Relaxed surfaces of La2Y3Pt4 (P21/c)

Miller indices refer to the conventional cell with roughly a = 7.7 Å, b = 7.7 Å, c = 8.0 Å, beta = 108.9°. A slab's termination, or an adsorbate's site, needn't be the most stable one. Unless it was free, the lattice is the bulk crystal's, which may come from another functional.

A (100) slab with CO added as an adsorbate (1 C, 8 La, 1 O, 16 Pt and 12 Y atoms), relaxed in RPBE with the first 18 atoms held:
38
Lattice="7.7564 0 0 0 8.0993 0 0 0 28.883" pbc="T T F"
Pt 3.754 1.607 6.773
Pt 0.124 5.657 6.773
La 6.405 3.025 7.449
La 5.23 7.075 7.449
Y 1.373 0.106 7.681
Y 2.505 4.156 7.681
Pt 6.746 0.52 9.435
Pt 4.889 4.57 9.435
Pt 1.014 2.563 9.48
Pt 2.864 6.613 9.48
Y 3.882 1.566 9.56
Y 7.752 5.615 9.56
Y 6.479 2.948 11.388
Y 5.156 6.998 11.388
La 1.389 0.054 11.724
La 2.489 4.104 11.724
Pt 4.173 1.6 12.517
Pt 7.462 5.65 12.517
Pt 3.56 7.093 13.846
Pt 0.298 3.064 13.873
La 6.372 0.555 14.679
La 5.24 4.568 14.675
Y 2.623 1.714 14.997
Y 1.246 5.77 14.996
Pt 4.907 2.094 16.796
Y 3.816 7.172 16.824
Pt 1.029 0.107 16.941
Y 0.057 3.04 16.88
Pt 2.87 4.166 16.901
Pt 6.721 6.17 16.854
Y 6.314 0.498 18.803
Y 5.182 4.609 18.762
La 1.293 5.655 18.948
La 2.825 1.796 19.211
Pt 7.547 3.008 19.635
Pt 3.886 7.087 19.608
C 5.482 2.317 20.027
O 4.57 3.157 20.479

A (100) slab with CO added as an adsorbate (1 C, 8 La, 1 O, 16 Pt and 12 Y atoms), relaxed in RPBE with the first 18 atoms held:
38
Lattice="7.7564 0 0 0 8.0993 0 0 0 28.883" pbc="T T F"
Pt 3.754 1.607 6.773
Pt 0.124 5.657 6.773
La 6.405 3.025 7.449
La 5.23 7.075 7.449
Y 1.373 0.106 7.681
Y 2.505 4.156 7.681
Pt 6.746 0.52 9.435
Pt 4.889 4.57 9.435
Pt 1.014 2.563 9.48
Pt 2.864 6.613 9.48
Y 3.882 1.566 9.56
Y 7.752 5.615 9.56
Y 6.479 2.948 11.388
Y 5.156 6.998 11.388
La 1.389 0.054 11.724
La 2.489 4.104 11.724
Pt 4.173 1.6 12.517
Pt 7.462 5.65 12.517
Pt 0.279 3.046 13.852
Pt 3.581 7.122 13.862
La 6.385 0.519 14.657
La 5.222 4.577 14.683
Y 2.6 1.717 14.992
Y 1.274 5.753 15.01
Pt 4.923 2.072 16.836
Pt 2.881 4.125 16.83
Pt 1.004 0.079 16.88
Y 0.022 3.076 16.851
Pt 6.715 6.119 16.867
Y 3.864 7.123 16.856
Y 6.403 0.466 18.688
Y 5.186 4.426 18.868
La 2.626 1.701 19.13
La 1.513 5.502 19.201
Pt 7.643 2.911 19.615
Pt 4.102 7.117 19.603
C 3.123 4.088 20.216
O 4.034 3.227 20.574

A (100) slab with CO added as an adsorbate (1 C, 8 La, 1 O, 16 Pt and 12 Y atoms), relaxed in RPBE with the first 18 atoms held:
38
Lattice="7.7564 0 0 0 8.0993 0 0 0 28.883" pbc="T T F"
Pt 3.754 1.607 6.773
Pt 0.124 5.657 6.773
La 6.405 3.025 7.449
La 5.23 7.075 7.449
Y 1.373 0.106 7.681
Y 2.505 4.156 7.681
Pt 6.746 0.52 9.435
Pt 4.889 4.57 9.435
Pt 1.014 2.563 9.48
Pt 2.864 6.613 9.48
Y 3.882 1.566 9.56
Y 7.752 5.615 9.56
Y 6.479 2.948 11.388
Y 5.156 6.998 11.388
La 1.389 0.054 11.724
La 2.489 4.104 11.724
Pt 4.173 1.6 12.517
Pt 7.462 5.65 12.517
Pt 0.288 3.05 13.85
Pt 3.575 7.113 13.858
La 6.377 0.508 14.662
La 5.242 4.596 14.677
Y 2.605 1.71 14.989
Y 1.273 5.758 15.021
Pt 4.927 2.06 16.803
Y 0.041 3.051 16.828
Pt 1.036 0.092 16.917
Pt 2.855 4.11 16.855
Pt 6.739 6.155 16.851
Y 3.843 7.138 16.864
Y 6.397 0.437 18.676
Y 5.198 4.429 18.78
La 2.648 1.726 19.212
La 1.53 5.451 19.221
Pt 7.551 2.914 19.572
Pt 4.069 7.122 19.608
C 3.516 4.011 20.256
O 2.483 3.737 20.945

A (100) slab (8 La, 16 Pt and 12 Y atoms), relaxed in RPBE with the first 18 atoms held:
36
Lattice="7.7564 0 0 0 8.0993 0 0 0 28.883" pbc="T T F"
Pt 3.754 1.607 6.773
Pt 0.124 5.657 6.773
La 6.405 3.025 7.449
La 5.23 7.075 7.449
Y 1.373 0.106 7.681
Y 2.505 4.156 7.681
Pt 6.746 0.52 9.435
Pt 4.889 4.57 9.435
Pt 1.014 2.563 9.48
Pt 2.864 6.613 9.48
Y 3.882 1.566 9.56
Y 7.752 5.615 9.56
Y 6.479 2.948 11.388
Y 5.156 6.998 11.388
La 1.389 0.054 11.724
La 2.489 4.104 11.724
Pt 4.173 1.6 12.517
Pt 7.462 5.65 12.517
Pt 0.298 3.044 13.867
Pt 3.583 7.095 13.87
La 6.369 0.544 14.669
La 5.271 4.596 14.664
Y 2.605 1.701 14.999
Y 1.279 5.746 15.001
Y 0.009 3.084 16.832
Y 3.878 7.136 16.829
Pt 1.01 0.081 16.949
Pt 4.894 2.091 16.909
Pt 6.745 6.14 16.909
Pt 2.874 4.134 16.957
Y 6.386 0.497 18.71
Y 5.257 4.548 18.709
La 2.53 1.622 18.939
La 1.353 5.676 18.941
Pt 7.637 3.052 19.618
Pt 4.008 7.099 19.617

A (100) slab (8 La, 16 Pt and 12 Y atoms), relaxed in r2SCAN:
36
Lattice="7.6497 0 0 0 8.021 0 0 0 28.7056" pbc="T T F"
Pt 3.701 1.596 8.046
Pt 0.124 5.606 8.046
La 6.315 3.005 8.672
La 5.16 7.015 8.672
Y 1.357 0.105 8.914
Y 2.468 4.116 8.914
Pt 6.657 0.516 10.652
Pt 1 2.532 10.695
Pt 4.817 4.527 10.652
Pt 2.825 6.543 10.695
Y 3.833 1.551 10.792
Y 7.642 5.562 10.792
Y 6.399 2.914 12.576
Y 5.075 6.925 12.576
La 1.364 0.058 12.919
La 2.461 4.069 12.919
Pt 4.132 1.59 13.708
Pt 7.343 5.6 13.708
Pt 0.307 3.008 14.998
Pt 3.518 7.019 14.998
La 6.285 0.529 15.787
La 5.189 4.54 15.787
Y 2.574 1.683 16.129
Y 1.25 5.694 16.129
Y 0.008 3.046 17.914
Y 3.817 7.057 17.914
Pt 4.825 2.065 18.01
Pt 6.65 6.076 18.01
Pt 0.992 0.071 18.054
Pt 2.832 4.081 18.054
Y 6.293 0.482 19.792
Y 5.182 4.492 19.792
La 2.49 1.593 20.034
La 1.335 5.603 20.034
Pt 7.526 3.002 20.66
Pt 3.949 7.012 20.66

A (001) slab (16 La, 32 Pt and 24 Y atoms), relaxed in r2SCAN:
72
Lattice="7.6497 0 0 0 15.2435 0 0 0 30.8105" pbc="T T F"
Y 0.329 14.683 8.031
La 5.088 2.443 8.599
La 5.207 10.254 8.636
Pt 3.085 8.207 8.921
Pt 2.804 0.365 9.018
Pt 7.074 4.543 9.444
Pt 7.209 12.409 9.422
Y 5.132 6.453 9.7
Y 1.355 10.317 9.709
Y 1.322 2.574 9.787
Y 4.939 13.957 9.772
Pt 6.729 0.822 10.373
La 1.354 6.485 10.579
Pt 6.664 8.699 10.648
Pt 3.644 4.052 10.673
Pt 3.624 11.637 10.812
La 1.435 14.007 11.205
Y 3.854 8.913 11.624
Y 3.868 1.324 11.698
La 6.341 3.884 12.23
La 6.366 11.43 12.296
Pt 1.024 1.6 12.527
Pt 4.129 6.193 12.513
Pt 1.085 9.233 12.509
Pt 4.139 13.772 12.726
Y 2.552 3.952 13.441
Y 6.457 7.613 13.438
Y 6.407 0.039 13.504
Y 2.594 11.452 13.6
Pt 4.842 2.326 14.408
Pt 0.323 12.992 14.421
Pt 0.297 5.364 14.455
Pt 4.876 9.83 14.514
La 2.474 7.666 14.707
La 2.463 0.122 14.81
Y 7.646 2.656 15.377
Y 0.004 10.181 15.434
La 5.186 12.715 16
La 5.175 5.172 16.103
Pt 2.774 3.007 16.296
Pt 7.352 7.473 16.355
Pt 2.807 10.512 16.403
Pt 7.327 15.089 16.389
Y 5.056 1.385 17.21
Y 1.243 12.798 17.307
Y 1.193 5.224 17.372
Y 5.097 8.886 17.37
Pt 3.51 14.308 18.085
Pt 6.565 3.604 18.302
Pt 3.521 6.644 18.297
Pt 6.626 11.237 18.284
La 1.284 1.407 18.515
La 1.309 8.953 18.581
Y 3.782 11.514 19.112
Y 3.796 3.924 19.187
La 6.214 14.074 19.606
Pt 4.025 1.2 19.998
Pt 4.006 8.785 20.137
Pt 0.986 4.139 20.163
La 6.295 6.352 20.232
Pt 0.92 12.016 20.438
Y 6.327 10.264 21.024
Y 2.71 14.124 21.038
Y 6.294 2.521 21.101
Y 2.518 6.384 21.111
Pt 0.44 0.429 21.389
Pt 0.576 8.295 21.367
Pt 4.846 12.472 21.793
Pt 4.565 4.631 21.89
La 2.442 2.583 22.174
La 2.562 10.394 22.212
Y 7.321 13.397 22.78

A (101) slab (12 La, 24 Pt and 18 Y atoms), relaxed in r2SCAN:
54
Lattice="7.6497 0 0 0 12.735 0 0 0 28.9152" pbc="T T F"
La 4.831 9.073 7.903
Pt 4.946 6.025 8.322
Y 0.032 6.819 8.676
Y 6.271 3.601 8.843
Y 1.378 10.075 8.922
Pt 3.705 11.737 8.9
Pt 2.774 7.616 9.306
Pt 4.274 1.841 9.518
La 2.564 4.22 9.672
Pt 6.639 9.171 10.229
La 6.303 12.466 10.177
Pt 7.538 5.097 10.925
Pt 0.208 2.231 10.958
Y 5.145 6.735 10.995
Y 2.413 0.417 11.071
Y 3.896 9.995 11.133
Pt 0.972 10.741 11.657
La 1.425 7.551 11.952
La 5.106 2.879 12.298
Pt 4.79 12.403 12.807
Pt 3.509 5.399 13.003
Y 1.211 3.729 13.22
Y 7.589 0.52 13.421
Y 6.404 10.048 13.401
Pt 4.159 8.269 13.476
Pt 2.751 1.3 13.927
La 2.437 10.784 14.302
La 6.262 6.238 14.613
Pt 6.576 2.987 14.988
Pt 0.335 8.753 15.44
Y 3.764 3.767 15.495
Y 2.579 6.974 15.514
Y 5.036 0.559 15.695
Pt 7.334 11.623 15.912
Pt 0.965 4.619 16.108
La 1.281 1.408 16.617
La 5.25 9.471 16.963
Pt 4.797 6.282 17.258
Y 6.238 3.871 17.844
Y 0.071 7.027 17.782
Y 1.321 10.287 17.92
Pt 4.033 2.056 17.957
Pt 3.714 11.926 17.99
La 2.478 4.556 18.738
Pt 2.814 7.851 18.686
La 6.389 0.067 19.243
Pt 0.449 2.446 19.397
Pt 6.598 9.406 19.609
Pt 7.53 5.285 20.015
Y 5.203 6.947 19.993
Y 2.446 0.687 20.072
Y 3.857 10.203 20.239
Pt 1.121 10.997 20.594
La 1.007 7.949 21.012

A (111) slab (12 La, 24 Pt and 18 Y atoms), relaxed in r2SCAN with the first 20 atoms held:
54
Lattice="10.7986 0 0 -3.5784 10.4904 0 0 0 27.352" pbc="T T F"
Y 3.63 1.516 11.724
Y 1.841 6.761 11.724
La 7.166 2.039 12.157
Y 4.556 8.789 12.341
Y -0.894 8.759 12.383
Pt 1.81 9.796 12.657
Pt 7.204 9.049 13.377
La 7.295 5.964 13.539
Pt 4.048 6.241 13.648
Pt 9.414 3.514 13.681
Pt 5.052 3.551 13.704
Pt -0.314 6.278 13.671
La 1.805 3.828 13.813
Pt 1.896 0.743 13.975
Pt 3.712 10.486 14.695
Y 4.544 1.002 15.011
Y 9.994 1.033 14.969
La 1.934 7.753 15.195
Y 7.26 3.031 15.628
Y 5.47 8.276 15.628
Y 10.661 0.18 7.968
La 1.428 5.673 8.432
Y 2.783 2.062 8.591
Y 8.092 2.518 8.703
Pt 0.057 2.897 8.717
La 1.912 9.77 9.586
Pt -1.467 9.972 9.597
Pt 5.406 2.35 9.7
Pt -0.33 7.442 9.844
Pt 3.887 7.547 9.839
Pt 5.019 10.309 9.794
La 7.254 7.493 9.913
Pt 7.248 4.62 10.593
Pt 1.89 3.788 10.741
Y 4.495 4.896 10.924
Y -0.856 4.806 11.054
La 0.129 0.987 11.298
Y -0.838 5.008 16.244
La -1.798 8.805 16.185
Y 4.462 4.92 16.393
Pt 7.147 6.029 16.614
Pt 0.652 10.006 17.342
Pt 1.743 5.144 17.395
La 2.01 1.943 17.524
Pt 5.164 2.277 17.493
Pt 6.799 10.348 17.544
La 7.261 0.007 17.746
Pt 9.443 2.472 17.723
Pt 3.742 7.444 17.762
Pt -1.623 6.432 18.67
Y 0.95 7.641 18.738
La 7.221 4.092 18.846
Y 6.553 7.846 18.78
Y 0.006 4.309 19.4
